Relaxed structures from a DFT study of an adlayer of EtCp on Ru(10-15)

They can include metastable forms and reference structures, such as a clean host or a free molecule. Learned potentials proposed many of the starting structures, and made any amorphous part.

A slab (C49H63Ru100), relaxed in rev-vdW-DF2 with the first 50 atoms held:
212
Lattice="14.2115 0 0 -6.4626 11.9131 0 0 0 27.5" pbc="T T F"
Ru 7.378 0.919 6
Ru 6.086 3.301 6
Ru 4.793 5.684 6
Ru 3.501 8.067 6
Ru 2.208 10.449 6
Ru 0.273 0.148 6.134
Ru -1.02 2.53 6.134
Ru -2.312 4.913 6.134
Ru -3.605 7.296 6.134
Ru -4.897 9.678 6.134
Ru 4.793 1.058 6.803
Ru 3.501 3.441 6.803
Ru 2.208 5.824 6.803
Ru 0.916 8.206 6.803
Ru -0.377 10.589 6.803
Ru 11.899 0.287 6.937
Ru 10.607 2.67 6.937
Ru 9.314 5.053 6.937
Ru 8.022 7.435 6.937
Ru 6.729 9.818 6.937
Ru 2.208 1.198 7.607
Ru 0.916 3.581 7.607
Ru -0.377 5.963 7.607
Ru -1.669 8.346 7.607
Ru -2.962 10.729 7.607
Ru 9.314 0.427 7.741
Ru 8.022 2.81 7.741
Ru 6.729 5.192 7.741
Ru 5.437 7.575 7.741
Ru 4.144 9.957 7.741
Ru -0.377 1.338 8.41
Ru -1.669 3.72 8.41
Ru -2.962 6.103 8.41
Ru -4.254 8.485 8.41
Ru -5.547 10.868 8.41
Ru 6.729 0.567 8.544
Ru 5.437 2.949 8.544
Ru 4.144 5.332 8.544
Ru 2.852 7.714 8.544
Ru 1.559 10.097 8.544
Ru 11.25 1.477 9.214
Ru 9.957 3.86 9.214
Ru 8.665 6.242 9.214
Ru 7.372 8.625 9.214
Ru 6.08 11.008 9.214
Ru 4.144 0.706 9.348
Ru 2.852 3.089 9.348
Ru 1.559 5.471 9.348
Ru 0.267 7.854 9.348
Ru -1.026 10.237 9.348
Ru 8.665 1.626 10.024
Ru 7.375 4.001 9.997
Ru 6.069 6.379 9.991
Ru 4.785 8.766 10.005
Ru 3.496 11.145 9.992
Ru 1.572 0.857 10.126
Ru 0.278 3.236 10.125
Ru -1.021 5.615 10.129
Ru -2.312 7.99 10.101
Ru -3.598 10.381 10.112
Ru 6.069 1.742 10.797
Ru 4.773 4.129 10.779
Ru 3.494 6.53 10.769
Ru 2.191 8.893 10.778
Ru 0.895 11.286 10.793
Ru 13.18 0.989 10.932
Ru 9.302 8.126 10.938
Ru 8.008 10.505 10.949
Ru 11.87 3.365 10.953
Ru 10.587 5.755 10.966
Ru 2.192 4.251 11.638
Ru 0.891 6.644 11.624
Ru -0.411 9.017 11.644
Ru -1.677 11.426 11.628
Ru 10.595 1.109 11.691
Ru 3.502 1.877 11.663
Ru 9.311 3.531 11.714
Ru 8.001 5.905 11.666
Ru 6.711 8.253 11.69
Ru 5.444 10.647 11.701
Ru 0.902 2.011 12.341
Ru -0.416 4.433 12.318
Ru -1.703 6.815 12.33
Ru -3.027 9.171 12.347
Ru -4.248 11.526 12.347
Ru 5.37 6.013 12.437
Ru 2.786 10.776 12.441
Ru 8.032 1.243 12.52
Ru 6.632 3.633 12.46
Ru 4.098 8.38 12.538
Ru 12.569 2.185 13.138
Ru 11.354 4.674 13.172
Ru 2.827 6.115 13.219
Ru 10.001 7.002 13.166
Ru 8.54 9.254 13.172
Ru 7.436 11.754 13.152
Ru 4.122 3.82 13.296
Ru 1.585 8.559 13.307
Ru 0.22 10.886 13.294
Ru 5.506 1.427 13.383
H 9.318 4.023 13.865
C 8.462 3.302 13.984
H 6.892 7.189 14.229
C 4.523 9.837 14.318
C -2.773 10.093 14.291
H 5.546 10.216 14.254
C -3.367 11.452 14.335
C 8.742 1.978 14.529
C 7.172 3.748 14.506
C 3.371 10.72 14.473
C 7.824 7.577 14.647
C 0.566 1.42 14.726
H 1.644 1.601 14.704
H 9.779 1.661 14.655
C -1.348 10.176 14.685
C 4.16 0.472 14.769
H 12.016 3.937 14.779
H 6.981 4.774 14.822
C 4.175 8.518 14.758
H 3.512 11.749 14.793
C -0.42 2.486 14.906
H -3.324 9.33 14.861
H -4.272 11.523 14.938
H 2.731 5.739 15.046
C 8.949 6.731 15.024
C 2.288 9.877 15.002
C -1.094 11.587 15.007
H -0.138 3.526 15.074
C 3.526 4.89 15.121
H 8.877 5.646 15.106
H -0.387 5.905 15.085
H 4.91 7.826 15.163
H 0.063 8.571 15.204
C -0.007 0.206 15.291
C 6.65 2.627 15.302
C -2.422 4.928 15.305
C 2.774 8.543 15.255
C 7.948 8.825 15.34
H 3.898 1.285 15.458
C 7.689 1.684 15.461
C 12.601 1.871 15.454
H -1.618 8.21 15.457
H 7.106 9.486 15.534
H 5.39 6.081 15.639
C -0.883 9.024 15.562
H 1.457 10.287 15.578
C 12.885 0.507 15.741
H 1.929 3.385 15.694
C -1.211 5.625 15.744
H -5.893 11.288 15.679
H -0.424 11.851 15.815
H 11.782 2.407 15.932
C 2.891 3.83 15.924
C 4.687 5.303 15.925
H 5.827 2.735 16.009
C 9.726 7.503 15.969
C 9.114 8.731 16.198
C 11.018 4.689 16.519
H 2.805 6.798 16.544
H -3.599 7.126 16.474
C 2.383 7.811 16.523
H 1.873 11.798 16.49
H 10.067 4.156 16.554
H 1.292 7.701 16.596
H 5.809 10.535 16.605
H 4.556 11.773 16.588
C 7.877 0.86 16.7
C 5.635 11.614 16.729
H -3.951 10.435 16.872
C -0.761 9.415 17.039
C 3.628 3.641 17.072
C 4.744 4.562 17.083
C -1.285 5.811 17.103
H 6.913 0.683 17.204
H 9.772 1.82 17.244
H 7.3 5.862 17.161
H 0.094 10.082 17.23
C -4.706 9.722 17.258
H -1.667 9.943 17.375
H -5.586 10.332 17.518
C -2.515 5.228 17.599
C 8.785 1.617 17.683
H -0.53 6.283 17.734
H -0.634 8.525 17.671
H 4.013 8.653 17.712
C 2.916 8.557 17.759
H 2.492 9.571 17.836
H 3.397 2.931 17.868
H 8.339 2.582 17.96
H 6.078 6.832 18.013
C 6.67 5.904 18.064
C 12.473 0.116 18.165
H 6.38 3.763 18.216
C 5.76 4.681 18.18
H 12.262 1.183 18.333
H -3.265 8.472 18.328
H 7.082 11.867 18.358
C -4.17 9.059 18.532
H 8.931 1.027 18.601
H 2.664 8.01 18.681
H 9.255 4.562 18.843
H 7.342 5.98 18.931
H 5.435 11.441 18.896
C 11.299 5.279 19.044
H 9.289 8.379 18.959
H 5.228 4.703 19.148
H 10.429 3.298 19.27
H -3.186 6.319 19.305
H -3.917 9.817 19.288
C 10.156 4.35 19.437
H -2.023 5.056 19.661
H 9.895 4.47 20.498

A slab (C49H63Ru100), relaxed in rev-vdW-DF2 with the first 50 atoms held:
212
Lattice="14.2115 0 0 -6.4626 11.9131 0 0 0 27.5" pbc="T T F"
Ru 7.378 0.919 6
Ru 6.086 3.301 6
Ru 4.793 5.684 6
Ru 3.501 8.067 6
Ru 2.208 10.449 6
Ru 0.273 0.148 6.134
Ru -1.02 2.53 6.134
Ru -2.312 4.913 6.134
Ru -3.605 7.296 6.134
Ru -4.897 9.678 6.134
Ru 4.793 1.058 6.803
Ru 3.501 3.441 6.803
Ru 2.208 5.824 6.803
Ru 0.916 8.206 6.803
Ru -0.377 10.589 6.803
Ru 11.899 0.287 6.937
Ru 10.607 2.67 6.937
Ru 9.314 5.053 6.937
Ru 8.022 7.435 6.937
Ru 6.729 9.818 6.937
Ru 2.208 1.198 7.607
Ru 0.916 3.581 7.607
Ru -0.377 5.963 7.607
Ru -1.669 8.346 7.607
Ru -2.962 10.729 7.607
Ru 9.314 0.427 7.741
Ru 8.022 2.81 7.741
Ru 6.729 5.192 7.741
Ru 5.437 7.575 7.741
Ru 4.144 9.957 7.741
Ru -0.377 1.338 8.41
Ru -1.669 3.72 8.41
Ru -2.962 6.103 8.41
Ru -4.254 8.485 8.41
Ru -5.547 10.868 8.41
Ru 6.729 0.567 8.544
Ru 5.437 2.949 8.544
Ru 4.144 5.332 8.544
Ru 2.852 7.714 8.544
Ru 1.559 10.097 8.544
Ru 11.25 1.477 9.214
Ru 9.957 3.86 9.214
Ru 8.665 6.242 9.214
Ru 7.372 8.625 9.214
Ru 6.08 11.008 9.214
Ru 4.144 0.706 9.348
Ru 2.852 3.089 9.348
Ru 1.559 5.471 9.348
Ru 0.267 7.854 9.348
Ru -1.026 10.237 9.348
Ru 8.665 1.626 10.025
Ru 7.374 4.001 9.996
Ru 6.068 6.379 9.989
Ru 4.785 8.766 10.005
Ru 3.497 11.145 9.992
Ru 1.572 0.857 10.126
Ru 0.278 3.235 10.125
Ru -1.02 5.615 10.13
Ru -2.311 7.99 10.102
Ru -3.597 10.382 10.113
Ru 6.069 1.742 10.797
Ru 4.773 4.129 10.779
Ru 3.494 6.529 10.769
Ru 2.191 8.893 10.778
Ru 0.894 11.286 10.794
Ru 13.18 0.988 10.934
Ru 9.304 8.127 10.935
Ru 11.87 3.365 10.952
Ru 10.588 5.757 10.968
Ru 8.007 10.504 10.954
Ru 2.192 4.251 11.638
Ru 0.89 6.644 11.624
Ru -0.411 9.02 11.646
Ru -1.675 11.427 11.63
Ru 10.594 1.109 11.69
Ru 3.501 1.879 11.662
Ru 9.31 3.531 11.712
Ru 7.999 5.903 11.666
Ru 6.709 8.25 11.689
Ru 5.444 10.647 11.7
Ru 0.902 2.012 12.34
Ru -0.417 4.431 12.319
Ru -1.7 6.813 12.332
Ru -3.021 9.176 12.344
Ru -4.248 11.527 12.346
Ru 5.37 6.011 12.435
Ru 2.788 10.774 12.44
Ru 8.034 1.243 12.522
Ru 6.63 3.631 12.461
Ru 4.099 8.38 12.539
Ru 12.568 2.184 13.137
Ru 11.351 4.671 13.166
Ru 2.826 6.116 13.219
Ru 9.993 7.001 13.158
Ru 8.529 9.25 13.175
Ru 7.44 11.757 13.157
Ru 4.122 3.821 13.295
Ru 1.584 8.559 13.307
Ru 0.224 10.893 13.299
Ru 5.506 1.429 13.383
H 9.298 4.028 13.866
C 8.453 3.296 13.989
H 6.782 7.26 14.255
C 4.534 9.823 14.323
C -2.75 10.107 14.282
H 5.561 10.193 14.266
C -3.362 11.456 14.331
C 8.754 1.978 14.534
C 7.156 3.72 14.514
C 3.388 10.717 14.466
H 9.796 1.671 14.649
C 7.745 7.604 14.64
C 0.558 1.413 14.734
H 1.636 1.591 14.713
C -1.332 10.201 14.697
C 4.153 0.487 14.77
H 11.993 3.918 14.786
H 6.941 4.741 14.83
C 4.169 8.509 14.762
H -3.304 9.332 14.83
H 3.536 11.748 14.778
C -0.426 2.484 14.907
C 8.856 6.705 14.94
H -4.273 11.512 14.927
H 8.745 5.625 15.028
H 2.729 5.737 15.047
C 2.294 9.886 14.994
C -1.095 11.615 15.015
H -0.14 3.524 15.072
C 3.521 4.886 15.121
H -0.426 5.89 15.125
H 4.892 7.81 15.174
H 0.053 8.575 15.215
C -0.022 0.204 15.306
C 6.656 2.591 15.313
C -2.457 4.901 15.312
C 2.767 8.547 15.252
C 7.952 8.836 15.341
H 3.881 1.302 15.452
C 7.714 1.669 15.473
C 12.593 1.876 15.455
H -1.624 8.262 15.532
H 5.385 6.073 15.648
C -0.869 9.061 15.594
H 7.148 9.525 15.586
H 1.464 10.308 15.56
H 1.921 3.382 15.687
H -5.913 11.286 15.702
C 12.871 0.513 15.752
C -1.273 5.629 15.764
C 9.738 7.45 15.807
H -0.431 11.89 15.824
H 11.776 2.415 15.933
C 2.884 3.825 15.92
C 4.681 5.294 15.928
H 5.835 2.689 16.024
C 9.182 8.699 16.093
H -3.569 7.062 16.266
H 9.988 4.166 16.519
C 10.941 4.697 16.501
H 2.785 6.801 16.538
C 2.376 7.82 16.524
H 1.96 11.802 16.488
H 1.285 7.723 16.607
H 4.54 11.752 16.578
C 7.925 0.843 16.706
H 5.832 10.558 16.672
C 5.62 11.635 16.75
H -4.466 10.644 16.881
C 3.619 3.629 17.068
C 4.737 4.548 17.083
C -1.406 5.88 17.109
C -0.686 9.479 17.057
H 6.968 0.624 17.206
H 7.28 5.877 17.183
C -4.536 9.588 17.192
H 0.207 10.102 17.213
H 9.777 1.876 17.269
H -1.551 10.063 17.407
H -3.514 9.277 17.458
C -2.648 5.306 17.579
C 8.8 1.623 17.703
H -0.688 6.397 17.746
H -0.588 8.598 17.707
H 4.032 8.633 17.697
C 2.933 8.556 17.755
H 2.529 9.578 17.835
H 3.386 2.917 17.862
H 8.312 2.562 17.996
H 6.038 6.823 18.034
C 6.643 5.903 18.082
C 12.41 0.211 18.174
H 6.381 3.757 18.21
C 5.75 4.667 18.183
H 7.736 9.748 18.2
H 12.134 1.269 18.296
H 13.485 0.12 18.387
C 8.776 9.478 18.435
H 8.971 1.024 18.611
H 2.681 8.014 18.679
H 9.147 4.482 18.795
H 8.772 8.445 18.815
H 5.395 11.533 18.92
C 11.071 5.478 18.985
H 7.308 5.982 18.954
H 10.641 6.495 19.089
H 5.215 4.672 19.151
H -5.082 10.143 19.237
H 10.449 3.434 19.399
C 10.037 4.454 19.44
H -2.274 5.463 19.669
H 9.709 4.65 20.471

A slab (C56H72Ru100), relaxed in rev-vdW-DF2 with the first 50 atoms held:
228
Lattice="14.2115 0 0 -6.4626 11.9131 0 0 0 27.5" pbc="T T F"
Ru 7.378 0.919 6
Ru 6.086 3.301 6
Ru 4.793 5.684 6
Ru 3.501 8.067 6
Ru 2.208 10.449 6
Ru 0.273 0.148 6.134
Ru -1.02 2.53 6.134
Ru -2.312 4.913 6.134
Ru -3.605 7.296 6.134
Ru -4.897 9.678 6.134
Ru 4.793 1.058 6.803
Ru 3.501 3.441 6.803
Ru 2.208 5.824 6.803
Ru 0.916 8.206 6.803
Ru -0.377 10.589 6.803
Ru 11.899 0.287 6.937
Ru 10.607 2.67 6.937
Ru 9.314 5.053 6.937
Ru 8.022 7.435 6.937
Ru 6.729 9.818 6.937
Ru 2.208 1.198 7.607
Ru 0.916 3.581 7.607
Ru -0.377 5.963 7.607
Ru -1.669 8.346 7.607
Ru -2.962 10.729 7.607
Ru 9.314 0.427 7.741
Ru 8.022 2.81 7.741
Ru 6.729 5.192 7.741
Ru 5.437 7.575 7.741
Ru 4.144 9.957 7.741
Ru -0.377 1.338 8.41
Ru -1.669 3.72 8.41
Ru -2.962 6.103 8.41
Ru -4.254 8.485 8.41
Ru -5.547 10.868 8.41
Ru 6.729 0.567 8.544
Ru 5.437 2.949 8.544
Ru 4.144 5.332 8.544
Ru 2.852 7.714 8.544
Ru 1.559 10.097 8.544
Ru 11.25 1.477 9.214
Ru 9.957 3.86 9.214
Ru 8.665 6.242 9.214
Ru 7.372 8.625 9.214
Ru 6.08 11.008 9.214
Ru 4.144 0.706 9.348
Ru 2.852 3.089 9.348
Ru 1.559 5.471 9.348
Ru 0.267 7.854 9.348
Ru -1.026 10.237 9.348
Ru 8.667 1.617 10.009
Ru 7.371 4.009 10.003
Ru 6.081 6.382 10.023
Ru 4.798 8.765 10.014
Ru 3.503 11.159 10.006
Ru 1.573 0.848 10.12
Ru 0.266 3.239 10.126
Ru -1.027 5.605 10.123
Ru -2.317 7.999 10.139
Ru -3.6 10.366 10.138
Ru 6.067 1.739 10.806
Ru 4.771 4.14 10.788
Ru 3.494 6.524 10.774
Ru 2.203 8.898 10.792
Ru 0.92 11.305 10.772
Ru 13.163 1.001 10.92
Ru 11.885 3.36 10.927
Ru 10.603 5.747 10.939
Ru 9.286 8.141 10.924
Ru 8.02 10.502 10.933
Ru 3.482 1.877 11.612
Ru 2.161 4.248 11.618
Ru 0.871 6.646 11.626
Ru -0.386 9.021 11.59
Ru -1.704 11.427 11.633
Ru 10.618 1.129 11.708
Ru 9.309 3.51 11.68
Ru 8.002 5.886 11.729
Ru 6.717 8.279 11.713
Ru 5.408 10.652 11.707
Ru 0.863 2.017 12.32
Ru -0.435 4.382 12.344
Ru -4.294 11.558 12.323
Ru -1.713 6.775 12.381
Ru -3.034 9.122 12.406
Ru 2.844 10.786 12.441
Ru 8.017 1.261 12.506
Ru 6.682 3.61 12.469
Ru 5.393 6.02 12.543
Ru 4.097 8.397 12.459
Ru 11.224 4.554 13.143
Ru 9.898 6.876 13.112
Ru 7.382 11.697 13.055
Ru 12.619 2.209 13.185
Ru 2.8 6.225 13.239
Ru 8.648 9.398 13.193
Ru 0.278 10.911 13.19
Ru 4.087 3.829 13.278
Ru 1.57 8.629 13.267
Ru 5.46 1.394 13.374
H 3.526 0.052 13.869
H -0.222 7.47 13.886
H -1.687 9.748 14.121
H 2.175 2.443 14.298
H 9.615 2.41 14.299
H 7.431 3.687 14.281
C 7.377 2.556 14.393
C -1.165 7.556 14.485
C 8.682 1.921 14.582
C 5.258 6.916 14.643
C 3.738 0.802 14.687
H 5.933 7.771 14.698
C -1.888 8.811 14.683
H 3.62 11.033 14.652
C 5.694 5.565 14.77
H 6.737 5.305 14.917
C 1.557 10.066 14.929
C 7.706 10.52 14.926
H 0.983 11.098 14.884
H -0.216 1.605 14.963
C 2.72 1.813 15.018
C 3.839 6.961 15.031
H 7.625 11.657 14.975
C 9.906 6.176 15.12
C 4.566 4.727 15.19
H -3.776 7.159 15.159
C 2.972 10.364 15.238
C 13.034 2.041 15.324
H -2.473 4.823 15.285
C 10.636 4.912 15.291
C 3.419 5.625 15.347
C 6.478 1.959 15.381
H 5.614 9.881 15.438
H -4.298 10.616 15.366
H 3.371 7.847 15.458
C -5.231 10.069 15.486
H 11.759 0.193 15.666
C -1.261 6.832 15.705
C 6.675 9.807 15.657
C 8.587 1.139 15.777
H 5.596 2.449 15.78
H 1.716 4.417 15.821
H 4.694 3.904 15.894
H -0.798 5.866 15.893
C 8.711 6.056 15.887
C 4.072 0.188 15.957
H 7.956 6.832 15.954
C -2.403 8.78 15.991
C 12.158 1.122 16.064
H -0.2 3.936 16.07
H 1.507 6.152 16.127
C 1.073 9.326 16.097
H -1.676 11.289 16.065
C 9.878 4.126 16.188
C 2.223 5.317 16.202
H 0.044 9.011 16.245
H 9.442 0.692 16.271
C 7.294 1.14 16.259
C -0.891 3.12 16.273
C 2.508 1.794 16.382
C 8.682 9.181 16.528
H -2.967 9.569 16.475
C 3.27 9.844 16.483
H 10.183 3.155 16.571
C 8.699 4.821 16.55
C -2.043 7.559 16.616
C 7.27 9.03 16.644
H 1.784 2.402 16.923
C 3.343 0.776 16.973
C 2.088 9.223 17.028
H 4.226 9.923 16.997
H 9.402 8.687 17.177
C 11.946 1.628 17.32
H 7.459 3.318 17.437
H 6.75 4.939 17.432
H 5.539 8.059 17.445
H -0.016 11.456 17.421
C -1.521 2.867 17.467
C 6.851 0.561 17.571
C 7.693 4.384 17.574
C 2.626 5.096 17.668
C 6.589 8.243 17.722
H 3.288 4.224 17.767
H 7.061 7.252 17.833
H -2.7 6.032 17.948
H 6.008 1.16 17.95
C -2.485 7.113 17.98
H 11.326 1.177 18.099
H 3.159 5.972 18.066
H -3.439 7.605 18.232
H 1.738 4.916 18.296
H 1.541 7.618 18.326
H 2.316 11.746 18.296
C 3.32 0.373 18.418
C 1.911 8.653 18.409
H -0.852 4.584 18.538
C 7.963 0.495 18.622
H -2.362 11.527 18.596
H -4.11 11.786 18.625
C -1.413 3.656 18.734
H 8.391 1.49 18.815
H -0.516 6.905 18.902
H 3.955 8.064 18.886
H 1.095 9.208 18.904
C 8.209 4.604 19.005
H 6.183 9.961 19.013
H 11.792 3.966 19.076
C -1.475 7.408 19.094
C 6.671 8.976 19.071
H 4.443 2.061 19.246
H 9.137 4.036 19.176
H 8.434 5.667 19.185
H -1.275 8.488 19.168
H 2.682 2.279 19.279
C 3.147 8.684 19.299
C 3.486 1.538 19.401
H 7.721 9.144 19.354
H 3.538 9.707 19.415
H 7.572 0.101 19.573
H 0.291 2.576 19.564
H 7.467 4.277 19.75
C -0.728 2.871 19.862
H 6.19 8.395 19.873
H 12.931 1.949 20.096
H -1.851 7.061 20.069
H 2.913 8.3 20.303
H 3.458 1.184 20.442
H -0.659 3.47 20.782

A slab (C56H72Ru100), relaxed in rev-vdW-DF2 with the first 50 atoms held:
228
Lattice="14.2115 0 0 -6.4626 11.9131 0 0 0 27.5" pbc="T T F"
Ru 7.378 0.919 6
Ru 6.086 3.301 6
Ru 4.793 5.684 6
Ru 3.501 8.067 6
Ru 2.208 10.449 6
Ru 0.273 0.148 6.134
Ru -1.02 2.53 6.134
Ru -2.312 4.913 6.134
Ru -3.605 7.296 6.134
Ru -4.897 9.678 6.134
Ru 4.793 1.058 6.803
Ru 3.501 3.441 6.803
Ru 2.208 5.824 6.803
Ru 0.916 8.206 6.803
Ru -0.377 10.589 6.803
Ru 11.899 0.287 6.937
Ru 10.607 2.67 6.937
Ru 9.314 5.053 6.937
Ru 8.022 7.435 6.937
Ru 6.729 9.818 6.937
Ru 2.208 1.198 7.607
Ru 0.916 3.581 7.607
Ru -0.377 5.963 7.607
Ru -1.669 8.346 7.607
Ru -2.962 10.729 7.607
Ru 9.314 0.427 7.741
Ru 8.022 2.81 7.741
Ru 6.729 5.192 7.741
Ru 5.437 7.575 7.741
Ru 4.144 9.957 7.741
Ru -0.377 1.338 8.41
Ru -1.669 3.72 8.41
Ru -2.962 6.103 8.41
Ru -4.254 8.485 8.41
Ru -5.547 10.868 8.41
Ru 6.729 0.567 8.544
Ru 5.437 2.949 8.544
Ru 4.144 5.332 8.544
Ru 2.852 7.714 8.544
Ru 1.559 10.097 8.544
Ru 11.25 1.477 9.214
Ru 9.957 3.86 9.214
Ru 8.665 6.242 9.214
Ru 7.372 8.625 9.214
Ru 6.08 11.008 9.214
Ru 4.144 0.706 9.348
Ru 2.852 3.089 9.348
Ru 1.559 5.471 9.348
Ru 0.267 7.854 9.348
Ru -1.026 10.237 9.348
Ru 8.667 1.618 10.008
Ru 7.372 4.01 10
Ru 6.084 6.379 10.004
Ru 4.786 8.768 10.002
Ru 3.503 11.163 9.999
Ru 1.57 0.849 10.125
Ru 0.273 3.238 10.138
Ru -1.022 5.606 10.124
Ru -2.31 7.992 10.129
Ru -3.598 10.371 10.135
Ru 6.066 1.745 10.807
Ru 4.754 4.137 10.795
Ru 3.491 6.524 10.768
Ru 2.204 8.906 10.795
Ru 0.916 11.311 10.771
Ru 13.17 0.972 10.942
Ru 11.887 3.365 10.937
Ru 10.609 5.737 10.941
Ru 9.293 8.134 10.917
Ru 7.998 10.511 10.916
Ru 3.475 1.886 11.604
Ru 2.179 4.25 11.64
Ru 0.876 6.653 11.631
Ru -0.389 9.025 11.576
Ru -1.722 11.44 11.637
Ru 10.614 1.135 11.702
Ru 9.312 3.511 11.678
Ru 8.005 5.888 11.724
Ru 6.712 8.271 11.693
Ru 5.399 10.645 11.701
Ru 0.853 2.032 12.324
Ru -0.418 4.39 12.34
Ru -4.317 11.508 12.331
Ru -1.706 6.774 12.384
Ru -2.994 9.109 12.359
Ru 8.007 1.275 12.508
Ru 6.674 3.634 12.465
Ru 5.415 6.038 12.501
Ru 4.086 8.385 12.463
Ru 2.845 10.777 12.468
Ru 9.896 6.867 13.099
Ru 8.693 9.312 13.134
Ru 7.38 11.671 13.138
Ru 12.581 2.24 13.152
Ru 11.243 4.57 13.16
Ru 2.806 6.241 13.246
Ru 0.24 10.941 13.179
Ru 1.533 8.647 13.269
Ru 5.482 1.442 13.369
Ru 4.121 3.866 13.364
H -0.202 7.427 13.806
H 3.423 0.671 13.864
H -1.637 9.791 14.032
H 7.492 3.791 14.232
H 9.621 2.414 14.321
H 2.225 2.966 14.32
H 3.416 11.483 14.309
C 7.395 2.665 14.39
C 5.418 7.153 14.466
C -1.059 7.624 14.508
H 6.118 7.99 14.452
C 8.663 1.975 14.602
C 3.712 1.287 14.746
C 5.808 5.791 14.682
C -1.746 8.898 14.684
C -4.636 10.683 14.732
H -3.559 10.811 14.732
H -0.671 1.613 14.774
H 6.842 5.503 14.845
C 4.005 7.274 14.866
C 1.541 10.247 14.855
C 2.966 10.618 14.86
H 0.853 11.221 14.866
C -5.583 11.796 14.918
C 2.924 2.481 15.032
H 1.22 0.895 15.142
C 4.659 5.027 15.176
C 10.07 6.319 15.177
H -3.49 7.209 15.172
C 12.806 2.308 15.289
C 10.654 4.987 15.34
C 3.548 5.983 15.312
H 3.591 8.201 15.26
C 8.977 9.495 15.307
C 6.458 2.146 15.377
H -2.47 4.799 15.383
C 7.441 11.218 15.496
H 5.6 2.702 15.738
H -4.648 8.672 15.699
C 8.506 1.218 15.808
H 0.105 3.9 15.78
C -1.091 6.961 15.764
C 7.689 9.855 15.805
H 11.2 0.831 15.854
C 8.841 6.317 15.903
C 3.978 0.661 16.001
H 4.798 4.275 15.955
H -0.649 5.988 15.971
H 8.14 7.141 15.951
C -2.185 8.948 16.018
H 6.638 11.784 15.961
C -0.717 3.277 16.129
H 1.779 5.001 16.055
C 1.32 9.54 16.104
C 3.518 10.181 16.064
H -1.897 11.667 16.13
C 11.853 1.639 16.169
C 9.772 4.268 16.185
H 9.306 0.71 16.331
C 7.213 1.296 16.274
C 2.434 5.846 16.316
H 1.805 6.749 16.273
C 2.744 2.524 16.427
H 0.356 9.152 16.432
H 4.548 10.346 16.364
C 8.668 5.076 16.529
H 6.562 8.131 16.528
H -2.732 9.765 16.483
H 9.946 3.263 16.551
C -1.782 7.762 16.688
C 6.933 9.113 16.864
C 2.495 9.56 16.851
C 3.384 1.404 17.026
H 2.111 3.222 16.967
H 6.047 9.697 17.134
H 7.212 3.714 17.322
C 11.954 2.188 17.422
C -1.229 3.213 17.407
H 6.731 5.417 17.378
H -0.09 11.613 17.445
C 7.586 4.732 17.512
C 6.743 0.735 17.583
C 2.999 5.652 17.733
H 3.569 4.716 17.808
H 5.877 1.318 17.925
H 8.674 8.303 17.93
H 3.68 6.474 17.995
H -2.953 6.735 18.146
C -2.083 7.421 18.117
C 7.795 8.932 18.127
H 11.356 1.916 18.295
H -0.043 4.741 18.307
C 2.571 9.094 18.28
H 8.685 0.113 18.382
H 2.142 8.081 18.354
H 4.652 8.446 18.387
C 3.314 1.021 18.477
H 2.193 5.618 18.483
H -1.241 6.843 18.531
H 8.147 9.908 18.496
H 3.959 0.143 18.65
C -0.781 3.98 18.612
H 2.284 0.685 18.703
C 7.824 0.734 18.669
H -3.247 9.192 18.668
H 8.194 1.754 18.856
H 7.207 8.454 18.925
C 3.959 9.12 18.912
H 1.895 9.731 18.878
H 4.393 10.132 18.887
H -1.636 4.532 19.046
C 8.089 4.822 18.961
C -2.36 8.635 19.006
H -1.506 9.332 19
H 8.942 4.144 19.12
H 8.43 5.843 19.195
H 0.675 2.505 19.289
H 4.709 2.508 19.278
H 3.007 3.001 19.353
C 3.685 2.143 19.455
H 7.423 0.338 19.614
C -0.176 3.074 19.693
H 7.296 4.551 19.675
H -2.54 8.327 20.046
H 3.914 8.802 19.964
H -0.917 2.345 20.055
H 3.624 1.792 20.497
H 0.175 3.658 20.558
